Relaxed point defects in Dy2SnS5 (Pbam)

Each is one defect in a periodic cell, named by the atoms that it adds and removes. Nearby atoms may have rearranged, and its site needn't be the most stable one. Unless it was free, the lattice is the bulk crystal's, which may come from another functional.

One S vacancy (Dy16S39Sn8, charge +2), loosely relaxed in r2SCAN:
63
Lattice="-7.738 0 7.5867 -7.738 0 -7.5867 0 -11.3201 0" pbc="T T T"
S -8.914 -9.138 -5.802
S -7.762 -5.62 -5.664
S -6.413 -2.183 -5.678
Sn -7.869 -0.094 -5.484
S -6.439 -10.25 -3.766
Dy -11.432 -9.369 -3.765
Dy -7.501 -7.612 -3.796
S -10.307 -6.793 -3.804
S -5.185 -4.586 -3.802
Dy -7.978 -3.71 -3.764
Dy -4.131 -1.964 -3.806
S -9.127 -1.1 -3.665
S -3.811 -11.307 -1.914
S -9.082 -9.125 -1.908
S -5.227 -7.871 -1.912
Sn -11.617 -5.681 -1.894
S -7.734 -5.664 -1.902
Sn -3.859 -5.66 -1.898
S -10.258 -3.473 -1.896
S -2.503 -3.429 -1.901
S -6.359 -2.198 -1.895
S -11.776 -11.265 -1.804
Sn -7.699 -11.318 -1.839
S -12.989 -7.93 -1.822
S -6.384 -10.211 -0.001
Dy -3.619 -9.362 -0.005
Dy -11.187 -9.335 -0.004
Dy -7.493 -7.599 0.002
Dy -15.195 -7.423 0.001
S -2.545 -6.765 -0.002
S -10.266 -6.708 -0.002
S -12.948 -4.586 -0.001
S -5.17 -4.574 -0.001
Dy -7.962 -3.718 -0.004
Dy -0.243 -3.683 -0.002
Dy -11.809 -1.98 -0.005
Dy -4.09 -1.959 -0.004
S -9.057 -1.08 -0.005
S -1.195 -1.003 -0.005
S -11.778 -11.271 1.797
Sn -7.698 -11.318 1.834
S -12.988 -7.928 1.817
S -3.81 -11.31 1.906
S -9.084 -9.129 1.907
S -5.223 -7.874 1.907
Sn -11.617 -5.681 1.891
S -7.734 -5.66 1.898
Sn -3.86 -5.659 1.894
S -10.261 -3.471 1.898
S -2.509 -3.422 1.893
S -6.354 -2.196 1.886
S -9.121 -1.103 3.659
S -6.434 -10.249 3.763
Dy -11.436 -9.373 3.756
Dy -7.501 -7.614 3.787
S -10.308 -6.8 3.799
S -5.184 -4.587 3.8
Dy -7.973 -3.71 3.759
Dy -4.128 -1.963 3.806
Sn -7.862 -0.093 5.478
S -7.758 -5.627 5.662
S -6.409 -2.186 5.674
S -8.905 -9.131 5.801

One S vacancy (Dy16S39Sn8, charge -2), relaxed in r2SCAN:
63
Lattice="-7.738 0 7.5867 -7.738 0 -7.5867 0 -11.3201 0" pbc="T T T"
Sn -7.508 -11.243 -5.899
S -9.171 -9.026 -5.738
S -7.754 -5.652 -5.679
S -6.268 -2.333 -5.668
S -8.982 -1.033 -3.878
Dy -11.461 -9.372 -3.823
Dy -7.602 -7.648 -3.808
S -10.348 -6.805 -3.767
S -5.18 -4.547 -3.78
Dy -7.914 -3.655 -3.808
Dy -4.03 -1.971 -3.814
S -6.431 -10.144 -3.688
S -2.495 -3.498 -1.95
S -9.13 -9.135 -1.887
S -5.265 -7.827 -1.877
Sn -11.621 -5.699 -1.892
S -7.748 -5.658 -1.912
Sn -3.889 -5.658 -1.907
S -10.224 -3.479 -1.897
S -6.354 -2.195 -1.885
Sn -7.722 -0.01 -1.925
S -3.864 -0.007 -1.903
S -11.717 -11.3 -1.841
S -13.032 -7.95 -1.813
S -6.437 -10.214 0.002
Dy -11.265 -9.35 -0.01
Dy -3.65 -9.348 -0.009
Dy -15.387 -7.551 -0.002
Dy -7.526 -7.618 0
S -10.275 -6.755 -0.015
S -2.602 -6.729 -0.013
S -12.902 -4.61 -0.005
S -5.186 -4.525 -0.004
Dy -7.931 -3.693 -0.004
Dy -0.18 -3.663 -0.004
Dy -11.802 -2.017 0.003
Dy -4.014 -1.972 0
S -1.37 -1.247 0.011
S -9.042 -1.096 -0.003
S -11.717 -11.301 1.831
S -13.037 -7.957 1.811
S -9.131 -9.137 1.864
S -5.253 -7.819 1.89
Sn -11.625 -5.691 1.894
S -7.749 -5.652 1.907
Sn -3.896 -5.648 1.899
S -10.213 -3.468 1.898
S -2.507 -3.495 1.923
S -6.344 -2.203 1.905
Sn -7.707 -0.001 1.914
S -3.881 -0.004 1.895
S -6.419 -10.137 3.691
Dy -11.489 -9.375 3.809
Dy -7.593 -7.643 3.792
S -10.354 -6.832 3.764
S -5.186 -4.568 3.813
Dy -7.916 -3.652 3.812
Dy -4.027 -1.964 3.815
S -8.979 -1.032 3.854
S -9.16 -9.01 5.693
S -7.755 -5.659 5.679
S -6.283 -2.314 5.718
Sn -7.57 -11.245 5.872

One S vacancy (Dy16S39Sn8, charge +1, atomic moments summing to 0.7 μB), relaxed in r2SCAN:
63
Lattice="-7.738 0 7.5867 -7.738 0 -7.5867 0 -11.3201 0" pbc="T T T"
S -8.938 -9.148 -5.821
S -7.756 -5.644 -5.674
S -6.401 -2.184 -5.669
Sn -7.92 -0.128 -5.511
S -6.458 -10.264 -3.798
Dy -11.47 -9.367 -3.784
Dy -7.518 -7.634 -3.801
S -10.311 -6.812 -3.799
S -5.179 -4.556 -3.8
Dy -7.962 -3.719 -3.769
Dy -4.073 -1.95 -3.804
S -9.132 -1.121 -3.656
S -3.838 -11.307 -1.909
S -9.092 -9.143 -1.915
S -5.24 -7.868 -1.922
Sn -11.616 -5.692 -1.896
S -7.731 -5.666 -1.908
Sn -3.87 -5.651 -1.904
S -10.251 -3.484 -1.893
S -2.492 -3.434 -1.903
S -6.356 -2.195 -1.895
S -11.783 -11.275 -1.816
S -13.004 -7.934 -1.821
Sn -7.688 0.001 -1.841
S -6.393 -10.21 0.003
Dy -3.62 -9.355 -0.023
Dy -11.21 -9.343 -0.008
Dy -7.503 -7.604 -0.009
Dy -15.245 -7.462 -0.038
S -10.267 -6.726 -0.015
S -2.556 -6.749 -0.008
S -12.935 -4.594 0.01
S -5.173 -4.556 -0.012
Dy -7.951 -3.708 -0.002
Dy -0.219 -3.678 -0.005
Dy -11.813 -1.991 -0.009
Dy -4.062 -1.96 0.011
S -9.052 -1.08 0.002
S -1.262 -1.086 0.041
S -11.745 -11.283 1.808
S -13.001 -7.939 1.809
Sn -7.709 -11.314 1.867
S -3.814 -11.307 1.909
S -9.102 -9.121 1.88
S -5.224 -7.845 1.879
Sn -11.616 -5.678 1.887
S -7.741 -5.652 1.892
Sn -3.864 -5.66 1.89
S -10.246 -3.455 1.904
S -2.514 -3.457 1.911
S -6.347 -2.194 1.89
S -6.414 -10.172 3.688
Dy -11.43 -9.37 3.762
Dy -7.539 -7.613 3.784
S -10.327 -6.792 3.78
S -5.184 -4.605 3.799
Dy -7.944 -3.677 3.777
Dy -4.137 -1.978 3.813
S -9.032 -1.041 3.78
Sn -7.667 -11.299 5.635
S -9.029 -9.05 5.728
S -7.76 -5.624 5.659
S -6.346 -2.274 5.692

One S vacancy (Dy16S39Sn8, charge -1, atomic moments summing to 0.7 μB), loosely relaxed in r2SCAN:
63
Lattice="-7.738 0 7.5867 -7.738 0 -7.5867 0 -11.3201 0" pbc="T T T"
Sn -7.593 -11.287 -5.844
S -9.117 -9.05 -5.752
S -7.754 -5.649 -5.681
S -6.305 -2.295 -5.677
S -9.006 -1.035 -3.858
Dy -11.446 -9.377 -3.818
Dy -7.576 -7.635 -3.801
S -10.338 -6.798 -3.775
S -5.176 -4.557 -3.796
Dy -7.933 -3.666 -3.802
Dy -4.039 -1.965 -3.812
S -6.436 -10.172 -3.736
S -9.12 -9.135 -1.898
S -5.254 -7.844 -1.891
Sn -11.62 -5.694 -1.892
S -7.741 -5.655 -1.914
Sn -3.889 -5.657 -1.905
S -10.227 -3.473 -1.9
S -2.502 -3.485 -1.933
S -6.361 -2.201 -1.897
Sn -7.722 -0.01 -1.916
S -3.871 -0.001 -1.907
S -11.721 -11.294 -1.838
S -13.014 -7.945 -1.813
S -6.434 -10.218 0
Dy -3.637 -9.357 -0.004
Dy -11.247 -9.35 -0.007
Dy -7.515 -7.614 -0.005
Dy -15.346 -7.531 -0.013
S -10.266 -6.743 -0.012
S -2.593 -6.734 -0.011
S -12.906 -4.607 0.001
S -5.189 -4.544 -0.002
Dy -7.942 -3.698 -0.001
Dy -0.2 -3.668 -0.003
Dy -11.799 -2.009 -0.004
Dy -4.047 -1.973 0
S -1.387 -1.2 0.005
S -9.043 -1.087 0
S -11.729 -11.298 1.821
S -13.025 -7.946 1.806
S -9.115 -9.129 1.879
S -5.251 -7.837 1.891
Sn -11.619 -5.694 1.89
S -7.747 -5.656 1.908
Sn -3.891 -5.658 1.899
S -10.223 -3.465 1.901
S -2.515 -3.487 1.916
S -6.35 -2.202 1.903
Sn -7.707 -0.001 1.916
S -3.874 -0.005 1.897
S -6.42 -10.158 3.728
Dy -11.466 -9.379 3.792
Dy -7.571 -7.635 3.8
S -10.346 -6.817 3.773
S -5.183 -4.578 3.806
Dy -7.927 -3.657 3.802
Dy -4.046 -1.965 3.813
S -8.987 -1.024 3.862
S -9.124 -9.036 5.711
S -7.754 -5.646 5.678
S -6.304 -2.297 5.711
Sn -7.584 -11.256 5.859

One Dy vacancy (Dy15S40Sn8, charge -3), relaxed in r2SCAN:
63
Lattice="-7.738 0 7.5867 -7.738 0 -7.5867 0 -11.3201 0" pbc="T T T"
Sn -7.766 -11.282 -5.726
S -6.36 -2.19 -5.671
S -9.204 -9.165 -5.625
S -7.705 -5.577 -5.619
Dy -7.56 -7.601 -3.944
S -6.448 -10.215 -3.805
Dy -11.373 -9.346 -3.819
S -10.284 -6.737 -3.828
S -5.148 -4.55 -3.759
Dy -7.93 -3.708 -3.8
Dy -4.075 -1.954 -3.791
S -9.041 -1.117 -3.805
S -12.901 -7.881 -1.978
S -11.587 -11.307 -1.912
Sn -7.76 -11.302 -1.907
S -9.117 -9.11 -1.884
S -5.237 -7.857 -1.882
Sn -11.634 -5.693 -1.915
S -7.739 -5.675 -1.908
Sn -3.849 -5.668 -1.858
S -10.257 -3.468 -1.888
S -2.518 -3.444 -1.897
S -6.387 -2.193 -1.885
S -3.908 -0.014 -1.882
S -14.164 -10.307 -0.002
S -6.439 -10.214 -0.001
Dy -11.492 -9.305 -0.001
Dy -3.598 -9.317 0.002
Dy -7.532 -7.622 -0.004
S -10.296 -6.747 -0.005
S -2.503 -6.682 -0.006
S -12.909 -4.564 -0.002
S -5.211 -4.537 -0.004
Dy -0.193 -3.835 -0.007
Dy -7.967 -3.723 -0.006
Dy -4.082 -1.963 -0.005
Dy -11.878 -1.929 -0.005
S -1.298 -1.162 -0.004
S -9.053 -1.114 -0.005
Sn -3.849 -5.667 1.848
S -11.584 -11.313 1.902
Sn -7.758 -11.301 1.902
S -9.111 -9.109 1.878
S -5.24 -7.851 1.872
Sn -11.636 -5.693 1.908
S -7.74 -5.675 1.899
S -10.256 -3.468 1.883
S -2.521 -3.442 1.89
S -6.385 -2.194 1.879
S -3.909 -0.022 1.875
S -12.908 -7.877 1.965
S -6.45 -10.212 3.805
Dy -11.373 -9.344 3.797
S -10.283 -6.738 3.817
S -5.148 -4.553 3.755
Dy -7.928 -3.708 3.793
Dy -4.073 -1.956 3.793
S -9.04 -1.117 3.793
Dy -7.558 -7.6 3.939
S -9.212 -9.166 5.615
S -7.701 -5.581 5.612
Sn -7.766 -11.281 5.721
S -6.363 -2.189 5.665

One Dy vacancy (Dy15S40Sn8, charge -2, atomic moments summing to 0.7 μB), relaxed in r2SCAN:
63
Lattice="-7.738 0 7.5867 -7.738 0 -7.5867 0 -11.3201 0" pbc="T T T"
Sn -7.763 -11.302 -5.698
S -9.133 -9.156 -5.671
S -7.712 -5.592 -5.631
S -6.406 -2.226 -5.623
Dy -7.528 -7.633 -3.923
S -6.432 -10.233 -3.787
Dy -11.338 -9.331 -3.83
S -10.253 -6.694 -3.844
S -5.185 -4.579 -3.764
Dy -7.983 -3.702 -3.772
Dy -4.1 -1.953 -3.796
S -9.061 -1.103 -3.792
S -11.568 -11.279 -1.952
S -12.884 -7.878 -1.975
Sn -7.763 -11.308 -1.891
S -9.101 -9.096 -1.89
S -5.206 -7.86 -1.866
Sn -11.634 -5.673 -1.91
S -7.742 -5.679 -1.904
Sn -3.868 -5.659 -1.86
S -10.303 -3.446 -1.873
S -2.535 -3.447 -1.909
S -6.398 -2.196 -1.88
S -3.893 -0.011 -1.88
S -13.928 -10.685 -0.004
S -6.432 -10.217 -0.001
Dy -11.439 -9.283 -0.008
Dy -3.558 -9.329 -0.007
Dy -7.523 -7.621 -0.002
S -10.288 -6.713 -0.005
S -2.474 -6.623 -0.005
S -12.951 -4.567 -0.001
S -5.226 -4.539 -0.005
Dy -0.24 -3.809 -0.007
Dy -7.999 -3.708 -0.003
Dy -4.091 -1.949 -0.002
Dy -12.07 -1.806 -0.006
S -9.086 -1.089 -0.004
S -1.303 -1.148 -0.003
Sn -3.872 -5.657 1.849
S -11.572 -11.276 1.939
Sn -7.762 -11.303 1.886
S -9.102 -9.094 1.885
S -5.2 -7.861 1.857
Sn -11.633 -5.676 1.907
S -7.737 -5.678 1.896
S -10.296 -3.451 1.875
S -2.542 -3.444 1.901
S -6.397 -2.193 1.871
S -3.894 -0.006 1.871
S -12.89 -7.876 1.965
S -6.433 -10.229 3.784
Dy -11.345 -9.331 3.822
S -10.254 -6.705 3.832
S -5.185 -4.581 3.764
Dy -7.98 -3.701 3.763
Dy -4.104 -1.95 3.788
S -9.059 -1.102 3.78
Dy -7.529 -7.627 3.918
S -7.706 -5.591 5.624
S -6.406 -2.222 5.615
Sn -7.765 -11.298 5.691
S -9.136 -9.155 5.662

One Sn vacancy (Dy16S40Sn7, charge -4), relaxed in r2SCAN:
63
Lattice="-7.738 0 7.5867 -7.738 0 -7.5867 0 -11.3201 0" pbc="T T T"
S -9.262 -9.015 -5.692
S -7.735 -5.656 -5.692
S -6.216 -2.306 -5.693
S -6.463 -10.177 -3.82
Dy -11.372 -9.358 -3.839
Dy -7.621 -7.71 -3.842
S -10.324 -6.751 -3.785
S -5.146 -4.568 -3.781
Dy -7.85 -3.612 -3.84
Dy -4.103 -1.958 -3.839
S -9.009 -1.146 -3.818
S -12.988 -7.827 -1.958
S -2.487 -3.492 -1.95
Sn -7.735 -0.001 -2.046
S -9.159 -9.114 -1.888
Sn -11.605 -5.66 -1.899
S -7.738 -5.664 -1.909
Sn -3.868 -5.66 -1.899
S -6.307 -2.205 -1.886
S -11.605 -0.001 -1.899
S -3.867 -0.001 -1.898
S -5.252 -7.825 -1.849
S -10.227 -3.491 -1.841
S -14.202 -10.171 0.021
S -6.456 -10.211 -0.022
Dy -11.562 -9.376 -0.035
Dy -3.634 -9.36 0.037
Dy -15.362 -7.707 0.05
Dy -7.568 -7.643 -0.008
S -10.329 -6.819 0.014
S -2.589 -6.751 -0.017
S -12.885 -4.568 -0.013
S -5.145 -4.504 0.017
Dy -7.909 -3.678 -0.019
Dy -0.113 -3.609 0.037
Dy -11.838 -1.96 0.045
Dy -3.918 -1.947 -0.026
S -9.016 -1.105 -0.031
S -1.272 -1.141 0.021
S -11.553 -11.308 1.895
S -9.107 -9.127 1.896
S -13.021 -7.84 1.893
S -5.269 -7.839 1.894
Sn -11.601 -5.666 1.895
S -7.736 -5.658 1.895
Sn -3.87 -5.652 1.895
S -10.201 -3.479 1.895
S -2.447 -3.479 1.896
S -6.369 -2.194 1.893
Sn -7.736 0.001 1.894
S -3.921 -0.007 1.893
S -6.457 -10.214 3.819
Dy -11.554 -9.373 3.82
Dy -7.563 -7.641 3.804
S -10.328 -6.815 3.773
S -5.144 -4.501 3.776
Dy -7.905 -3.676 3.802
Dy -3.912 -1.943 3.819
S -9.017 -1.107 3.811
S -9.162 -9.114 5.677
S -7.737 -5.66 5.698
S -6.309 -2.204 5.676
Sn -7.736 0.001 5.835

One Sn vacancy (Dy16S40Sn7, charge -3, atomic moments summing to 0.7 μB), relaxed in r2SCAN:
63
Lattice="-7.738 0 7.5867 -7.738 0 -7.5867 0 -11.3201 0" pbc="T T T"
S -9.22 -9.015 -5.697
S -7.738 -5.663 -5.693
S -6.246 -2.3 -5.688
S -6.46 -10.197 -3.827
Dy -11.355 -9.345 -3.85
Dy -7.601 -7.703 -3.829
S -10.313 -6.741 -3.79
S -5.152 -4.574 -3.782
Dy -7.866 -3.614 -3.841
Dy -4.107 -1.964 -3.826
S -9.028 -1.104 -3.793
Sn -7.71 -11.307 -2.017
S -11.606 -11.317 -1.9
S -3.869 -11.317 -1.898
S -9.157 -9.12 -1.884
S -12.967 -7.845 -1.94
S -5.249 -7.829 -1.856
Sn -11.604 -5.659 -1.899
S -7.739 -5.65 -1.911
Sn -3.867 -5.659 -1.899
S -10.238 -3.476 -1.858
S -2.481 -3.492 -1.942
S -6.323 -2.204 -1.886
S -14.182 -10.215 -0.004
S -6.442 -10.208 -0.01
Dy -11.501 -9.354 -0.015
Dy -3.628 -9.354 0.035
Dy -15.345 -7.705 0.035
Dy -7.56 -7.633 -0.012
S -10.313 -6.796 0.012
S -2.583 -6.745 -0.015
S -12.897 -4.578 -0.007
S -5.154 -4.515 0.012
Dy -7.919 -3.678 -0.01
Dy -0.133 -3.615 0.039
Dy -11.855 -1.973 0.045
Dy -3.932 -1.956 -0.032
S -9.025 -1.088 -0.032
S -1.275 -1.123 0.029
S -11.563 -11.314 1.894
S -9.104 -9.126 1.896
S -13.016 -7.846 1.888
S -5.262 -7.842 1.899
Sn -11.6 -5.67 1.898
S -7.738 -5.663 1.895
Sn -3.875 -5.649 1.892
S -10.217 -3.475 1.89
S -2.462 -3.472 1.901
S -6.364 -2.191 1.893
Sn -7.735 0 1.895
S -3.907 -0.009 1.895
S -6.447 -10.231 3.821
Dy -11.541 -9.363 3.816
Dy -7.554 -7.641 3.808
S -10.319 -6.805 3.778
S -5.16 -4.524 3.778
Dy -7.913 -3.686 3.793
Dy -3.973 -1.965 3.809
S -9.03 -1.11 3.799
S -9.155 -9.117 5.676
S -7.732 -5.662 5.7
S -6.321 -2.201 5.673
Sn -7.765 -0.011 5.806

One interstitial Dy atom (Dy17S40Sn8, charge +3), loosely relaxed in r2SCAN:
65
Lattice="-7.738 0 7.5867 -7.738 0 -7.5867 0 -11.3201 0" pbc="T T T"
Dy -6.496 -11.277 -5.682
S -9.197 -9.018 -5.69
S -7.706 -5.689 -5.686
S -6.174 -2.486 -5.697
Sn -9.52 -0.05 -5.698
S -10.244 -6.666 -3.818
S -5.138 -4.607 -3.753
Dy -7.883 -3.767 -3.803
Dy -11.49 -9.167 -3.715
Dy -7.456 -7.533 -3.724
Dy -3.992 -2.054 -3.747
S -8.889 -1.154 -3.729
S -6.37 -10.019 -3.49
S -11.56 -11.308 -1.961
S -9.117 -9.072 -1.913
S -12.941 -7.745 -1.928
S -5.199 -7.744 -1.87
Sn -11.547 -5.622 -1.917
S -7.728 -5.62 -1.867
Sn -3.808 -5.624 -1.878
S -10.202 -3.437 -1.914
S -2.462 -3.44 -1.877
S -6.372 -2.147 -1.915
S -3.822 -11.303 -1.829
Sn -7.686 -11.212 -1.769
S -14.107 -10.026 -0.293
Dy -11.36 -9.303 -0.054
Dy -3.754 -9.162 -0.081
Dy -15.191 -7.532 -0.064
Dy -4.153 -2.032 -0.079
S -1.155 -1.161 -0.083
Dy -7.555 -7.555 0.033
S -10.277 -6.737 -0.001
S -2.502 -6.661 0.021
S -12.879 -4.61 -0.041
S -5.18 -4.551 -0.005
Dy -0.144 -3.775 0.006
Dy -7.925 -3.662 0.007
Dy -11.735 -2.056 -0.042
S -9.051 -1.055 0.002
S -6.433 -10.134 0.083
Sn -7.786 -11.279 1.899
S -4.087 -11.264 1.898
S -9.165 -9.12 1.897
S -12.971 -7.901 1.894
S -5.234 -7.775 1.893
Sn -11.567 -5.656 1.895
S -7.734 -5.609 1.894
Sn -3.869 -5.586 1.895
S -10.201 -3.444 1.896
S -2.484 -3.368 1.897
S -6.362 -2.142 1.894
S -11.649 -0.018 1.901
S -6.427 -10.131 3.716
Dy -11.357 -9.302 3.847
Dy -7.552 -7.554 3.763
S -10.276 -6.736 3.789
S -5.18 -4.552 3.797
Dy -7.922 -3.661 3.779
S -9.047 -1.055 3.788
Dy -4.149 -2.03 3.873
Sn -7.68 -11.213 5.559
S -9.109 -9.071 5.707
S -7.729 -5.622 5.656
S -6.372 -2.154 5.703

One interstitial Sn atom (Dy16S40Sn9, charge +4), loosely relaxed in r2SCAN:
65
Lattice="-7.738 0 7.5867 -7.738 0 -7.5867 0 -11.3201 0" pbc="T T T"
Sn -6.167 -11.264 -5.688
S -9.204 -8.958 -5.694
S -7.703 -5.637 -5.69
S -6.208 -2.329 -5.689
Sn -9.24 -0.019 -5.689
Dy -7.468 -7.509 -3.766
S -10.256 -6.683 -3.793
S -5.151 -4.596 -3.795
Dy -7.937 -3.768 -3.765
Dy -11.463 -9.205 -3.721
Dy -3.944 -2.073 -3.724
S -9.027 -1.21 -3.654
S -6.378 -10.072 -3.648
S -11.572 -11.302 -1.898
S -3.833 -11.301 -1.896
S -9.048 -9.106 -1.934
S -12.952 -7.817 -1.884
S -5.213 -7.814 -1.91
Sn -11.573 -5.642 -1.897
S -7.701 -5.641 -1.876
Sn -3.836 -5.642 -1.898
S -10.196 -3.466 -1.909
S -2.459 -3.468 -1.886
S -6.352 -2.17 -1.932
Sn -7.7 -11.301 -1.788
S -14.112 -10.069 -0.141
Dy -11.266 -9.274 -0.066
Dy -3.726 -9.204 -0.078
Dy -11.68 -2.075 -0.068
Dy -4.132 -2.011 -0.062
S -1.282 -1.204 -0.149
S -6.391 -10.19 0.037
Dy -7.502 -7.582 0.023
Dy -15.208 -7.511 -0.024
S -10.238 -6.713 -0.015
S -2.516 -6.683 -0.001
S -12.887 -4.597 -0.002
S -5.166 -4.566 -0.014
Dy -0.2 -3.774 -0.033
Dy -7.904 -3.696 0.017
S -9.018 -1.087 0.032
Sn -7.706 -11.301 1.896
S -3.897 -11.268 1.896
S -9.1 -9.123 1.895
S -12.916 -7.881 1.896
S -5.219 -7.813 1.894
Sn -11.549 -5.672 1.896
S -7.702 -5.637 1.896
Sn -3.858 -5.609 1.896
S -10.183 -3.467 1.898
S -2.484 -3.397 1.895
S -6.31 -2.157 1.896
S -11.51 -0.011 1.895
S -6.387 -10.188 3.755
Dy -7.503 -7.582 3.77
S -10.239 -6.714 3.807
S -5.166 -4.567 3.807
Dy -7.903 -3.696 3.773
S -9.017 -1.087 3.758
Dy -11.271 -9.271 3.855
Dy -4.135 -2.008 3.856
Sn -7.696 -11.295 5.576
S -9.049 -9.107 5.724
S -7.704 -5.642 5.666
S -6.354 -2.171 5.728

One interstitial Sn atom (Dy16S40Sn9, charge +2), loosely relaxed in r2SCAN:
65
Lattice="-7.738 0 7.5867 -7.738 0 -7.5867 0 -11.3201 0" pbc="T T T"
Sn -9.066 -11.316 -5.694
Sn -6.382 -11.26 -5.687
S -9.281 -8.861 -5.701
S -7.726 -5.627 -5.691
S -6.167 -2.395 -5.68
Dy -7.521 -7.523 -3.767
S -10.278 -6.665 -3.787
S -5.168 -4.592 -3.778
Dy -7.929 -3.727 -3.774
Dy -11.457 -9.21 -3.749
Dy -3.989 -2.047 -3.743
S -6.357 -10.024 -3.564
S -9.099 -1.232 -3.568
S -11.595 -11.287 -1.897
S -3.856 -11.287 -1.897
S -9.098 -9.091 -1.912
S -12.956 -7.769 -1.92
S -5.219 -7.775 -1.875
Sn -11.594 -5.628 -1.898
S -7.724 -5.626 -1.87
Sn -3.857 -5.628 -1.897
S -10.233 -3.486 -1.875
S -2.494 -3.482 -1.92
S -6.352 -2.164 -1.907
Sn -7.726 -11.29 -1.82
S -14.09 -10.023 -0.226
S -1.355 -1.231 -0.232
Dy -11.337 -9.272 -0.061
Dy -4.108 -1.981 -0.059
S -6.41 -10.186 0.038
Dy -3.723 -9.208 -0.05
Dy -7.533 -7.582 0.018
Dy -15.259 -7.526 -0.021
S -10.27 -6.727 0.002
S -2.546 -6.663 -0.015
S -12.911 -4.59 -0.008
S -5.177 -4.526 0.003
Dy -7.915 -3.675 0.017
Dy -0.19 -3.731 -0.026
Dy -11.731 -2.046 -0.047
S -9.043 -1.073 0.03
S -11.643 -11.3 1.896
Sn -7.727 -11.287 1.896
S -3.804 -11.276 1.897
S -9.128 -9.126 1.893
S -12.971 -7.858 1.895
S -5.25 -7.799 1.896
Sn -11.583 -5.662 1.895
S -7.726 -5.628 1.896
Sn -3.87 -5.593 1.898
S -10.203 -3.457 1.896
S -2.481 -3.398 1.897
S -6.323 -2.128 1.899
S -6.408 -10.182 3.76
Dy -7.536 -7.58 3.777
S -10.274 -6.728 3.789
S -5.181 -4.527 3.791
Dy -7.919 -3.673 3.773
S -9.041 -1.069 3.756
Dy -11.342 -9.273 3.851
Dy -4.113 -1.983 3.853
Sn -7.723 -11.285 5.611
S -9.098 -9.091 5.7
S -7.727 -5.628 5.662
S -6.353 -2.165 5.704

One interstitial Sn atom (Dy16S40Sn9, charge +3, atomic moments summing to 0.7 μB), loosely relaxed in r2SCAN:
65
Lattice="-7.738 0 7.5867 -7.738 0 -7.5867 0 -11.3201 0" pbc="T T T"
Sn -9.123 -11.318 -5.693
Sn -6.326 -11.26 -5.689
S -9.248 -8.897 -5.697
S -7.725 -5.628 -5.691
S -6.204 -2.36 -5.684
Dy -7.505 -7.509 -3.764
S -10.278 -6.667 -3.789
S -5.172 -4.589 -3.785
Dy -7.945 -3.743 -3.766
Dy -11.47 -9.199 -3.735
Dy -3.979 -2.055 -3.735
S -6.379 -10.043 -3.603
S -9.076 -1.216 -3.607
S -11.594 -11.288 -1.898
S -3.856 -11.288 -1.897
S -9.086 -9.094 -1.922
S -12.965 -7.787 -1.903
S -5.227 -7.788 -1.892
Sn -11.595 -5.628 -1.897
S -7.725 -5.628 -1.873
Sn -3.857 -5.628 -1.898
S -10.226 -3.469 -1.891
S -2.488 -3.467 -1.903
S -6.362 -2.16 -1.918
Sn -7.727 -11.29 -1.802
S -14.111 -10.041 -0.187
S -1.333 -1.213 -0.192
Dy -11.317 -9.266 -0.063
Dy -3.734 -9.199 -0.062
Dy -11.72 -2.055 -0.057
Dy -4.129 -1.988 -0.057
S -6.41 -10.183 0.039
Dy -7.529 -7.574 0.019
Dy -15.243 -7.513 -0.027
S -10.266 -6.714 -0.006
S -2.541 -6.665 -0.009
S -12.911 -4.588 -0.005
S -5.183 -4.539 -0.006
Dy -7.92 -3.681 0.014
Dy -0.207 -3.746 -0.032
S -9.044 -1.073 0.034
S -11.616 -11.309 1.895
Sn -7.727 -11.287 1.896
S -3.834 -11.264 1.898
S -9.127 -9.119 1.894
S -12.957 -7.862 1.895
S -5.247 -7.798 1.896
Sn -11.576 -5.66 1.896
S -7.725 -5.626 1.896
Sn -3.875 -5.592 1.896
S -10.202 -3.456 1.896
S -2.491 -3.393 1.897
S -6.325 -2.135 1.898
S -6.408 -10.181 3.757
Dy -7.531 -7.573 3.776
S -10.267 -6.715 3.798
S -5.185 -4.541 3.799
Dy -7.921 -3.68 3.775
S -9.042 -1.071 3.754
Dy -11.322 -9.266 3.852
Dy -4.134 -1.988 3.852
Sn -7.723 -11.286 5.595
S -9.087 -9.095 5.71
S -7.727 -5.628 5.666
S -6.363 -2.161 5.714

S in place of one Dy atom (Dy15S41Sn8, charge +1), loosely relaxed in r2SCAN:
64
Lattice="-7.738 0 7.5867 -7.738 0 -7.5867 0 -11.3201 0" pbc="T T T"
S -8.976 -9.156 -5.979
S -6.318 -2.245 -5.689
S -7.754 -5.593 -5.593
Sn -7.688 -0.168 -5.637
S -6.507 -10.181 -3.821
Dy -7.518 -7.503 -3.834
S -10.317 -6.814 -3.841
S -5.154 -4.549 -3.775
Dy -7.947 -3.701 -3.776
Dy -4.062 -1.954 -3.791
S -9.066 -1.077 -3.765
Dy -11.582 -9.303 -3.696
Sn -7.753 -11.293 -1.883
S -3.77 -11.192 -1.929
S -9.131 -9.11 -1.941
S -12.983 -7.844 -1.888
S -5.29 -7.813 -1.909
Sn -11.634 -5.674 -1.903
S -7.747 -5.632 -1.882
Sn -3.852 -5.621 -1.879
S -10.242 -3.464 -1.917
S -2.513 -3.404 -1.893
S -6.315 -2.122 -1.901
S -11.672 -11.312 -1.836
S -14.067 -10.192 -0.004
S -6.453 -10.189 -0.002
Dy -11.324 -9.28 -0.007
Dy -3.799 -9.255 -0.006
Dy -7.566 -7.589 0.002
S -10.283 -6.713 -0.002
S -2.54 -6.685 -0.004
S -12.925 -4.58 0.001
S -5.174 -4.496 0.001
Dy -0.227 -3.892 -0.009
Dy -7.91 -3.679 -0.008
Dy -11.765 -2.024 0.001
Dy -4.051 -1.903 0.001
S -1.227 -1.153 -0.005
S -9.037 -1.093 -0.002
S -11.68 -11.305 1.829
Sn -7.751 -11.289 1.879
S -3.771 -11.187 1.918
S -9.129 -9.11 1.939
S -12.987 -7.84 1.87
S -5.281 -7.815 1.902
Sn -11.63 -5.673 1.903
S -7.747 -5.629 1.878
Sn -3.848 -5.621 1.874
S -10.231 -3.468 1.915
S -2.506 -3.408 1.892
S -6.319 -2.123 1.898
Dy -11.601 -9.307 3.688
S -6.497 -10.184 3.823
Dy -7.511 -7.503 3.826
S -10.321 -6.818 3.837
S -5.155 -4.555 3.771
Dy -7.941 -3.702 3.78
Dy -4.07 -1.957 3.78
S -9.06 -1.078 3.756
S -7.762 -5.601 5.588
Sn -7.679 -0.174 5.632
S -6.308 -2.25 5.686
S -8.965 -9.156 5.973
S -7.732 -8.538 7.58
